Relaxed crystal structures

YPdPt4 (F-43m), relaxed in r2SCAN:
{"group": "F-43m", "cell": {"a": 7.495}, "sites": [["Y", "4a", 0, 0, 0], ["Pd", "4c", 0.25, 0.25, 0.25], ["Pt", "16e", 0.6245, 0.6245, 0.6245]]}

Y4Pt3Ga (Pmm2), relaxed in r2SCAN:
{"group": "Pmm2", "cell": {"a": 3.793, "b": 4.437, "c": 10.688}, "sites": [["Y", "1a", 0, 0, 0], ["Y", "1b", 0, 0.5, 0.2868], ["Y", "1c", 0.5, 0, 0.5019], ["Y", "1d", 0.5, 0.5, 0.772], ["Pt", "1a", 0, 0, 0.7276], ["Pt", "1b", 0, 0.5, 0.5534], ["Pt", "1c", 0.5, 0, 0.2181], ["Ga", "1d", 0.5, 0.5, 0.0635]]}

Y4Pt3Ga (Pm), relaxed in r2SCAN:
{"group": "Pm", "cell": {"a": 7.213, "b": 4.448, "c": 5.614, "beta": 90.61}, "sites": [["Y", "1a", 0.18, 0, 0.14], ["Y", "1a", 0.6995, 0, 0.3742], ["Y", "1b", 0.8256, 0.5, 0.8526], ["Y", "1b", 0.3219, 0.5, 0.6405], ["Pt", "1a", 0.0527, 0, 0.6554], ["Pt", "1a", 0.5398, 0, 0.8774], ["Pt", "1b", 0.9628, 0.5, 0.3406], ["Ga", "1b", 0.4749, 0.5, 0.1423]]}
